Relaxed structures: I4/mmm Ba2PbO4(001) on Pbam PbZrO3(001)

4 cells of Ba2PbO4(001) on 1 of PbZrO3(001), with [1-10] along [100]; the film is strained by −3.2% and −3.5% in the plane and +2.7% along its normal. The learned potential PET-MAD placed the film on the substrate, for up to three pairs of terminations. DFT then relaxed up to 6 Å on each side of the interface, with the rest of the substrate held and the rest of the film rigid, and the same atoms of each slab alone.

The interface (24 Ba, 120 O, 36 Pb and 24 Zr atoms), relaxed in r2SCAN+rVV10:
204
Lattice="5.8805 0 0 0 11.8044 0 0 0 56" pbc="T T F"
Pb 0.816 1.592 6.519
Pb 3.758 4.315 6.518
O 4.185 7.847 6.822
O 1.24 9.854 6.821
Pb 1.85 7.668 6.86
Pb 4.792 10.034 6.855
O 4.606 2.264 6.985
O 1.671 3.641 6.984
O 0.28 0.316 8.411
O 3.228 5.578 8.417
O 3.192 11.617 8.649
O 0.258 6.092 8.653
Zr 4.489 7.271 8.788
Zr 1.544 10.436 8.787
Zr 4.364 1.495 8.922
Zr 1.427 4.406 8.921
O 2.529 8.52 8.927
O 5.467 9.186 8.926
O 2.973 2.888 9.428
O 0.034 3.013 9.426
O 4.71 1.018 10.931
Pb 1.242 1.542 10.909
Pb 4.179 4.365 10.909
O 1.774 4.884 10.932
O 4.12 7.146 10.851
Pb 1.685 7.46 10.919
Pb 4.629 10.252 10.921
O 1.182 10.557 10.85
O 0.182 2.816 12.693
O 3.122 3.086 12.693
O 2.759 8.718 12.693
O 5.699 8.989 12.693
Zr 4.36 1.469 12.958
Zr 1.42 4.433 12.958
Zr 4.46 7.371 12.958
Zr 1.52 10.335 12.958
O 2.94 0 13.139
O 0 5.902 13.139
O 0 0 13.345
O 2.94 5.902 13.345
Pb 1.189 1.45 15.003
O 4.562 1.858 15.003
O 1.622 4.045 15.003
Pb 4.129 4.452 15.003
Pb 1.752 7.352 15.003
O 4.259 7.76 15.003
O 1.319 9.947 15.003
Pb 4.692 10.354 15.003
O 0 0 16.661
O 2.94 5.902 16.661
O 2.94 0 16.868
O 0 5.902 16.868
Zr 4.36 1.469 17.049
Zr 1.42 4.433 17.049
Zr 4.46 7.371 17.049
Zr 1.52 10.335 17.049
O 0.182 2.816 17.314
O 3.122 3.086 17.314
O 2.759 8.718 17.314
O 5.699 8.989 17.314
O 4.705 1.11 19.1
Pb 1.231 1.52 19.1
Pb 4.172 4.382 19.1
O 1.764 4.792 19.1
O 4.116 7.013 19.1
Pb 1.709 7.422 19.1
Pb 4.649 10.284 19.1
O 1.176 10.694 19.1
O 0.182 2.816 20.886
O 3.122 3.086 20.886
O 2.759 8.718 20.886
O 5.699 8.989 20.886
Zr 4.36 1.469 21.151
Zr 1.42 4.433 21.151
Zr 4.46 7.371 21.151
Zr 1.52 10.335 21.151
O 2.94 0 21.331
O 0 5.902 21.331
O 0 0 21.538
O 2.94 5.902 21.538
Pb 1.189 1.45 23.196
O 4.562 1.858 23.196
O 1.622 4.045 23.196
Pb 4.129 4.452 23.196
Pb 1.752 7.352 23.196
O 4.259 7.76 23.196
O 1.319 9.947 23.196
Pb 4.692 10.354 23.196
O 0 0 24.854
O 2.94 5.902 24.854
O 2.941 0.001 25.084
O 5.879 5.9 25.084
Zr 4.359 1.476 25.24
Zr 1.419 4.429 25.239
Zr 4.462 7.377 25.238
Zr 1.522 10.332 25.238
O 0.197 2.804 25.507
O 3.137 3.099 25.506
O 2.745 8.707 25.502
O 5.685 9 25.501
O 4.701 1.131 27.29
Pb 1.203 1.521 27.325
Pb 4.143 4.39 27.326
O 1.76 4.769 27.29
O 4.121 7.045 27.291
Pb 1.732 7.421 27.314
Pb 4.673 10.293 27.313
O 1.181 10.66 27.291
O 0.111 2.885 29.178
O 3.051 3.017 29.181
O 2.777 8.732 29.195
O 5.719 8.975 29.196
Zr 4.403 1.445 29.361
Zr 1.462 4.459 29.361
Zr 4.416 7.35 29.361
Zr 1.476 10.36 29.361
O 0.029 5.932 29.504
O 2.972 11.774 29.505
O 0.033 0.029 29.621
O 2.973 5.874 29.62
Ba 1.451 1.478 31.445
O 4.412 1.657 31.444
O 1.47 4.247 31.444
Ba 4.389 4.427 31.445
Ba 1.471 7.382 31.439
O 4.437 7.556 31.446
O 1.498 10.152 31.447
Ba 4.411 10.327 31.44
O 2.712 0.254 33.517
O 5.65 5.649 33.517
O 2.713 6.154 33.502
O 5.654 11.555 33.503
Pb 4.435 1.484 33.647
Pb 1.494 4.421 33.647
Pb 4.438 7.385 33.648
Pb 1.498 10.323 33.648
O 0.292 2.682 33.704
O 3.231 3.222 33.704
O 0.292 8.589 33.706
O 3.232 9.119 33.707
Ba 1.54 1.457 35.672
Ba 4.479 4.446 35.672
Ba 1.541 7.358 35.67
Ba 4.481 10.352 35.669
O 4.43 1.401 35.848
O 1.49 4.505 35.848
O 4.427 7.301 35.848
O 1.488 10.409 35.848
O 1.519 1.475 38.263
O 4.46 4.426 38.263
O 1.519 7.377 38.263
O 4.46 10.328 38.263
Ba 4.46 1.478 38.467
Ba 1.52 4.429 38.467
Ba 4.46 7.38 38.467
Ba 1.52 10.331 38.467
O 0.051 0 40.471
O 2.989 0 40.47
Pb 1.52 1.476 40.47
O 0.049 2.951 40.47
O 2.991 2.951 40.471
Pb 4.46 4.427 40.47
O 0.051 5.902 40.471
O 2.989 5.902 40.47
Pb 1.52 7.378 40.47
O 0.049 8.854 40.47
O 2.991 8.853 40.471
Pb 4.46 10.329 40.47
Ba 4.46 1.477 42.472
Ba 1.52 4.428 42.472
Ba 4.46 7.379 42.472
Ba 1.52 10.331 42.472
O 1.519 1.475 42.678
O 4.459 4.427 42.678
O 1.519 7.378 42.678
O 4.459 10.329 42.678
O 4.461 1.481 45.059
O 1.521 4.432 45.059
O 4.461 7.383 45.059
O 1.521 10.334 45.059
Ba 1.514 1.474 45.257
Ba 4.455 4.426 45.257
Ba 1.514 7.377 45.257
Ba 4.455 10.328 45.257
O 2.988 0.003 47.273
Pb 4.461 1.477 47.259
O 2.981 2.943 47.275
O 0.048 2.955 47.273
Pb 1.521 4.428 47.259
O 0.041 5.894 47.275
O 2.988 5.906 47.273
Pb 4.461 7.379 47.259
O 2.981 8.845 47.275
O 0.048 8.857 47.273
Pb 1.521 10.33 47.259
O 0.041 11.796 47.275
Ba 1.522 1.475 49.262
Ba 4.463 4.426 49.262
Ba 1.522 7.378 49.262
Ba 4.463 10.329 49.262
O 4.461 1.477 49.427
O 1.521 4.428 49.427
O 4.461 7.379 49.427
O 1.521 10.33 49.427

The strained slab of I4/mmm Ba2PbO4(001) alone (24 Ba, 48 O and 12 Pb atoms), relaxed in r2SCAN+rVV10:
84
Lattice="5.8805 0 0 0 11.8044 0 0 0 32" pbc="T T F"
O 4.462 1.481 7.01
O 1.519 4.423 7.01
O 4.465 7.383 7.01
O 1.517 10.325 7.011
Ba 1.514 1.482 7.109
Ba 4.453 4.433 7.109
Ba 1.512 7.385 7.109
Ba 4.454 10.336 7.11
O 2.659 0.332 9.155
Pb 4.459 1.479 9.175
O 0.379 2.625 9.165
O 3.319 3.284 9.162
Pb 1.518 4.43 9.174
O 5.599 5.576 9.158
O 2.659 6.235 9.153
Pb 4.459 7.381 9.174
O 0.379 8.527 9.166
O 3.318 9.186 9.161
Pb 1.518 10.332 9.175
O 5.6 11.479 9.159
Ba 1.521 1.477 11.25
Ba 4.461 4.43 11.251
Ba 1.521 7.379 11.251
Ba 4.46 10.332 11.25
O 4.457 1.477 11.391
O 1.519 4.433 11.391
O 4.456 7.378 11.391
O 1.52 10.335 11.391
O 1.521 1.476 13.836
O 4.461 4.427 13.836
O 1.521 7.378 13.836
O 4.461 10.329 13.836
Ba 4.461 1.479 14.04
Ba 1.521 4.43 14.04
Ba 4.461 7.381 14.04
Ba 1.521 10.332 14.04
O 0.052 0.001 16.044
O 2.991 0.002 16.043
Pb 1.521 1.477 16.043
O 0.05 2.953 16.043
O 2.992 2.952 16.044
Pb 4.461 4.428 16.043
O 0.052 5.904 16.044
O 2.991 5.904 16.043
Pb 1.521 7.379 16.043
O 0.05 8.855 16.043
O 2.992 8.855 16.044
Pb 4.461 10.33 16.043
Ba 4.462 1.478 18.045
Ba 1.522 4.43 18.045
Ba 4.462 7.381 18.045
Ba 1.522 10.332 18.045
O 1.52 1.477 18.251
O 4.461 4.428 18.251
O 1.52 7.379 18.251
O 4.461 10.33 18.251
O 4.462 1.482 20.632
O 1.522 4.433 20.632
O 4.462 7.384 20.632
O 1.522 10.335 20.632
Ba 1.516 1.476 20.83
Ba 4.456 4.427 20.83
Ba 1.516 7.378 20.83
Ba 4.456 10.329 20.83
O 2.989 0.005 22.846
Pb 4.463 1.478 22.832
O 2.982 2.944 22.848
O 0.049 2.956 22.846
Pb 1.522 4.429 22.832
O 0.042 5.895 22.848
O 2.989 5.907 22.846
Pb 4.463 7.38 22.832
O 2.982 8.846 22.848
O 0.049 8.858 22.846
Pb 1.522 10.331 22.832
O 0.042 11.797 22.848
Ba 1.524 1.477 24.835
Ba 4.464 4.428 24.835
Ba 1.524 7.379 24.835
Ba 4.464 10.33 24.835
O 4.463 1.478 25
O 1.522 4.429 25
O 4.463 7.38 25
O 1.522 10.332 25

The interface (24 Ba, 120 O, 36 Pb and 24 Zr atoms), relaxed in r2SCAN+rVV10:
204
Lattice="5.8805 0 0 0 11.8044 0 0 0 56" pbc="T T F"
Pb 1.123 1.361 6.622
Pb 4.069 4.543 6.63
Pb 1.805 7.257 6.638
Pb 4.75 10.448 6.637
O 4.814 0.945 6.761
O 1.878 4.953 6.762
O 3.997 6.843 6.763
O 1.06 10.867 6.763
O 0.334 2.697 8.443
O 3.272 3.201 8.441
O 2.614 8.608 8.443
O 5.556 9.095 8.437
Zr 4.384 1.483 8.728
Zr 1.443 4.419 8.728
Zr 4.435 7.383 8.727
Zr 1.496 10.324 8.728
O 5.875 5.896 8.796
O 2.944 11.802 8.798
O 2.935 5.903 9.266
O 5.878 11.8 9.267
Pb 1.174 1.439 10.802
O 4.551 1.85 10.79
O 1.608 4.05 10.79
Pb 4.113 4.468 10.803
Pb 1.763 7.347 10.805
O 4.275 7.749 10.79
O 1.337 9.956 10.79
Pb 4.701 10.369 10.805
O 0 0 12.454
O 2.94 5.902 12.454
O 2.94 0 12.661
O 0 5.902 12.661
Zr 4.36 1.469 12.842
Zr 1.42 4.433 12.842
Zr 4.46 7.371 12.842
Zr 1.52 10.335 12.842
O 0.182 2.816 13.107
O 3.122 3.086 13.107
O 2.759 8.718 13.107
O 5.699 8.989 13.107
O 4.705 1.11 14.893
Pb 1.231 1.52 14.893
Pb 4.172 4.382 14.893
O 1.764 4.792 14.893
O 4.116 7.013 14.893
Pb 1.709 7.422 14.893
Pb 4.649 10.284 14.893
O 1.176 10.694 14.893
O 0.182 2.816 16.679
O 3.122 3.086 16.679
O 2.759 8.718 16.679
O 5.699 8.989 16.679
Zr 4.36 1.469 16.944
Zr 1.42 4.433 16.944
Zr 4.46 7.371 16.944
Zr 1.52 10.335 16.944
O 2.94 0 17.125
O 0 5.902 17.125
O 0 0 17.332
O 2.94 5.902 17.332
Pb 1.189 1.45 18.99
O 4.562 1.858 18.99
O 1.622 4.045 18.99
Pb 4.129 4.452 18.99
Pb 1.752 7.352 18.99
O 4.259 7.76 18.99
O 1.319 9.947 18.99
Pb 4.692 10.354 18.99
O 0 0 20.647
O 2.94 5.902 20.647
O 2.94 0 20.854
O 0 5.902 20.854
Zr 4.36 1.469 21.035
Zr 1.42 4.433 21.035
Zr 4.46 7.371 21.035
Zr 1.52 10.335 21.035
O 0.182 2.816 21.3
O 3.122 3.086 21.3
O 2.759 8.718 21.3
O 5.699 8.989 21.3
O 4.705 1.11 23.086
Pb 1.231 1.52 23.086
Pb 4.172 4.382 23.086
O 1.764 4.792 23.086
O 4.116 7.013 23.086
Pb 1.709 7.422 23.086
Pb 4.649 10.284 23.086
O 1.176 10.694 23.086
O 0.211 2.792 24.904
O 3.148 3.105 24.897
O 2.732 8.708 24.905
O 5.675 8.992 24.898
Zr 4.362 1.458 25.133
Zr 1.423 4.445 25.134
Zr 4.458 7.351 25.137
Zr 1.516 10.357 25.137
O 2.931 0.009 25.287
O 5.871 5.891 25.288
O 2.92 5.913 25.526
O 5.854 11.784 25.522
Pb 1.153 1.542 27.239
O 4.552 1.825 27.184
O 1.61 4.069 27.184
Pb 4.093 4.38 27.245
Pb 1.786 7.393 27.163
O 4.252 7.709 27.185
O 1.308 9.994 27.185
Pb 4.724 10.329 27.164
O 2.834 5.987 29.029
O 5.768 11.709 29.036
O 2.824 0.11 29.205
O 5.761 5.788 29.203
Zr 4.359 1.487 29.262
Zr 1.419 4.416 29.263
Zr 4.445 7.398 29.252
Zr 1.504 10.311 29.253
O 0.172 2.78 29.378
O 3.109 3.117 29.382
O 0.014 8.819 29.445
O 2.95 8.881 29.44
O 4.445 1.36 31.343
O 1.502 4.543 31.343
O 4.369 7.23 31.348
Ba 1.471 7.382 31.325
Ba 4.411 10.327 31.322
O 1.433 10.475 31.348
Ba 1.463 1.467 31.355
Ba 4.402 4.437 31.356
O 2.694 2.69 33.442
O 5.635 3.214 33.443
O 2.682 8.59 33.434
O 5.623 9.116 33.431
Pb 4.42 7.374 33.544
Pb 1.48 10.334 33.544
O 0.285 0.276 33.59
Pb 4.426 1.47 33.552
Pb 1.485 4.433 33.553
O 3.224 5.627 33.589
O 0.283 6.175 33.559
O 3.225 11.532 33.559
Ba 1.517 1.49 35.576
Ba 4.454 4.412 35.577
Ba 1.509 7.393 35.568
Ba 4.452 10.316 35.567
O 4.421 7.435 35.746
O 1.48 10.274 35.746
O 4.413 1.529 35.753
O 1.474 4.375 35.753
O 1.497 1.474 38.165
O 4.438 4.425 38.165
O 1.497 7.377 38.165
O 4.438 10.328 38.165
Ba 4.438 1.477 38.369
Ba 1.498 4.428 38.369
Ba 4.438 7.379 38.369
Ba 1.498 10.331 38.369
O 0.029 0 40.373
O 2.967 0 40.371
Pb 1.498 1.475 40.372
O 0.027 2.951 40.371
O 2.969 2.951 40.373
Pb 4.438 4.426 40.372
O 0.029 5.902 40.373
O 2.967 5.902 40.371
Pb 1.498 7.378 40.372
O 0.027 8.853 40.371
O 2.969 8.853 40.373
Pb 4.438 10.329 40.372
Ba 4.439 1.477 42.374
Ba 1.498 4.428 42.374
Ba 4.439 7.379 42.374
Ba 1.498 10.33 42.374
O 1.497 1.475 42.58
O 4.437 4.426 42.58
O 1.497 7.377 42.58
O 4.437 10.328 42.58
O 4.439 1.48 44.961
O 1.499 4.431 44.961
O 4.439 7.383 44.961
O 1.499 10.334 44.961
Ba 1.493 1.474 45.159
Ba 4.433 4.425 45.159
Ba 1.493 7.376 45.159
Ba 4.433 10.327 45.159
O 2.966 0.003 47.175
Pb 4.439 1.476 47.161
O 2.959 2.942 47.176
O 0.026 2.954 47.175
Pb 1.499 4.427 47.161
O 0.019 5.894 47.176
O 2.966 5.905 47.175
Pb 4.439 7.378 47.161
O 2.959 8.845 47.176
O 0.026 8.856 47.175
Pb 1.499 10.33 47.161
O 0.019 11.796 47.176
Ba 1.501 1.475 49.164
Ba 4.441 4.426 49.164
Ba 1.501 7.377 49.164
Ba 4.441 10.328 49.164
O 4.44 1.477 49.329
O 1.499 4.428 49.329
O 4.44 7.379 49.329
O 1.499 10.33 49.329

The interface (24 Ba, 120 O, 36 Pb and 24 Zr atoms), relaxed in r2SCAN+rVV10:
204
Lattice="5.8805 0 0 0 11.8044 0 0 0 57.6" pbc="T T F"
O 0.055 2.835 7.196
O 2.994 3.064 7.198
O 2.888 8.742 7.194
O 5.832 8.959 7.184
O 2.938 0.002 7.471
Zr 4.312 1.585 7.498
Zr 1.372 4.317 7.5
O 5.872 5.895 7.476
Zr 4.505 7.492 7.498
Zr 1.564 10.216 7.501
O 2.937 5.903 7.781
O 0.001 11.802 7.781
Pb 1.255 1.322 9.296
Pb 4.201 4.589 9.293
Pb 1.68 7.224 9.305
Pb 4.617 10.495 9.312
O 4.401 1.775 9.438
O 1.453 4.12 9.439
O 4.426 7.681 9.438
O 1.484 10.019 9.44
O 0.002 0 11.035
O 2.937 5.905 11.032
O 5.878 5.901 11.374
O 2.945 11.802 11.371
Zr 4.368 1.481 11.514
Zr 1.427 4.426 11.513
Zr 4.452 7.381 11.514
Zr 1.513 10.328 11.514
O 0.182 2.816 11.771
O 3.122 3.086 11.771
O 2.759 8.718 11.771
O 5.699 8.989 11.771
O 4.705 1.11 13.557
Pb 1.231 1.52 13.557
Pb 4.172 4.382 13.557
O 1.764 4.792 13.557
O 4.116 7.013 13.557
Pb 1.709 7.422 13.557
Pb 4.649 10.284 13.557
O 1.176 10.694 13.557
O 0.182 2.816 15.343
O 3.122 3.086 15.343
O 2.759 8.718 15.343
O 5.699 8.989 15.343
Zr 4.36 1.469 15.608
Zr 1.42 4.433 15.608
Zr 4.46 7.371 15.608
Zr 1.52 10.335 15.608
O 2.94 0 15.789
O 0 5.902 15.789
O 0 0 15.996
O 2.94 5.902 15.996
Pb 1.189 1.45 17.653
O 4.562 1.858 17.653
O 1.622 4.045 17.653
Pb 4.129 4.452 17.653
Pb 1.752 7.352 17.653
O 4.259 7.76 17.653
O 1.319 9.947 17.653
Pb 4.692 10.354 17.653
O 0 0 19.311
O 2.94 5.902 19.311
O 2.94 0 19.518
O 0 5.902 19.518
Zr 4.36 1.469 19.699
Zr 1.42 4.433 19.699
Zr 4.46 7.371 19.699
Zr 1.52 10.335 19.699
O 0.182 2.816 19.964
O 3.122 3.086 19.964
O 2.759 8.718 19.964
O 5.699 8.989 19.964
O 4.705 1.11 21.75
Pb 1.231 1.52 21.75
Pb 4.172 4.382 21.75
O 1.764 4.792 21.75
O 4.116 7.013 21.75
Pb 1.709 7.422 21.75
Pb 4.649 10.284 21.75
O 1.176 10.694 21.75
O 0.182 2.816 23.536
O 3.122 3.086 23.536
O 2.759 8.718 23.536
O 5.699 8.989 23.536
Zr 4.36 1.469 23.801
Zr 1.42 4.433 23.801
Zr 4.46 7.371 23.801
Zr 1.52 10.335 23.801
O 2.94 0 23.982
O 0 5.902 23.982
O 0 0 24.189
O 2.94 5.902 24.189
O 4.556 1.829 25.85
O 1.614 4.073 25.85
Pb 1.775 7.346 25.846
Pb 4.715 10.366 25.847
Pb 1.163 1.446 25.851
Pb 4.103 4.46 25.852
O 4.265 7.729 25.851
O 1.326 9.976 25.851
O 2.932 5.908 27.475
O 5.874 11.8 27.473
O 2.938 0.004 27.889
Zr 4.375 1.512 27.909
Zr 1.435 4.394 27.91
O 5.876 5.899 27.892
Zr 4.444 7.413 27.909
Zr 1.504 10.297 27.909
O 0.207 2.788 28.111
O 3.145 3.113 28.111
O 2.74 8.699 28.12
O 5.683 9.006 28.121
O 4.826 1.06 29.947
Pb 1.272 1.315 29.905
Pb 4.214 4.593 29.905
O 1.885 4.844 29.948
O 3.989 6.947 29.944
Pb 1.668 7.202 29.894
Pb 4.61 10.509 29.894
O 1.05 10.763 29.943
O 1.412 1.491 32.379
O 4.369 4.431 32.379
O 1.517 7.391 32.374
O 4.467 10.336 32.375
Ba 4.388 1.487 32.516
Ba 1.445 4.422 32.517
Ba 4.467 7.42 32.484
Ba 1.526 10.295 32.484
O 5.624 6.175 34.549
O 2.684 11.55 34.538
O 5.593 0.286 34.603
Pb 1.454 1.474 34.592
O 3.154 2.724 34.587
O 0.214 3.197 34.605
Pb 4.395 4.447 34.591
O 2.653 5.634 34.589
Pb 1.487 7.389 34.593
O 3.233 8.59 34.559
O 0.293 9.135 34.569
Pb 4.427 10.336 34.594
Ba 4.396 1.505 36.635
Ba 1.46 4.426 36.636
Ba 4.421 7.385 36.636
Ba 1.483 10.348 36.636
O 1.479 1.465 36.803
O 4.404 4.454 36.803
O 1.475 7.394 36.799
O 4.405 10.328 36.8
O 4.411 1.486 39.222
O 1.47 4.437 39.222
O 4.411 7.388 39.222
O 1.47 10.339 39.222
Ba 1.471 1.488 39.425
Ba 4.411 4.439 39.425
Ba 1.471 7.391 39.425
Ba 4.411 10.342 39.425
O 0 0.011 41.428
O 2.942 0.011 41.43
Pb 4.411 1.487 41.428
O 0.002 2.962 41.43
O 2.94 2.962 41.428
Pb 1.471 4.438 41.428
O 0 5.913 41.428
O 2.942 5.913 41.43
Pb 4.411 7.389 41.428
O 0.002 8.864 41.43
O 2.94 8.864 41.428
Pb 1.471 10.34 41.428
Ba 1.471 1.488 43.43
Ba 4.412 4.439 43.43
Ba 1.471 7.39 43.43
Ba 4.412 10.341 43.43
O 4.41 1.486 43.636
O 1.47 4.437 43.636
O 4.41 7.388 43.636
O 1.47 10.34 43.636
O 1.472 1.492 46.017
O 4.412 4.443 46.017
O 1.472 7.394 46.017
O 4.412 10.345 46.017
Ba 4.406 1.485 46.215
Ba 1.466 4.436 46.215
Ba 4.406 7.388 46.215
Ba 1.466 10.339 46.215
O 2.932 0.003 48.233
O 5.879 0.014 48.231
Pb 1.472 1.488 48.217
O 2.939 2.965 48.231
O 5.872 2.954 48.233
Pb 4.412 4.439 48.217
O 2.932 5.905 48.233
O 5.879 5.917 48.231
Pb 1.472 7.39 48.217
O 2.939 8.868 48.231
O 5.872 8.856 48.233
Pb 4.412 10.341 48.217
Ba 4.414 1.486 50.22
Ba 1.473 4.437 50.22
Ba 4.414 7.388 50.22
Ba 1.473 10.339 50.22
O 1.472 1.488 50.385
O 4.412 4.439 50.385
O 1.472 7.39 50.385
O 4.412 10.341 50.385
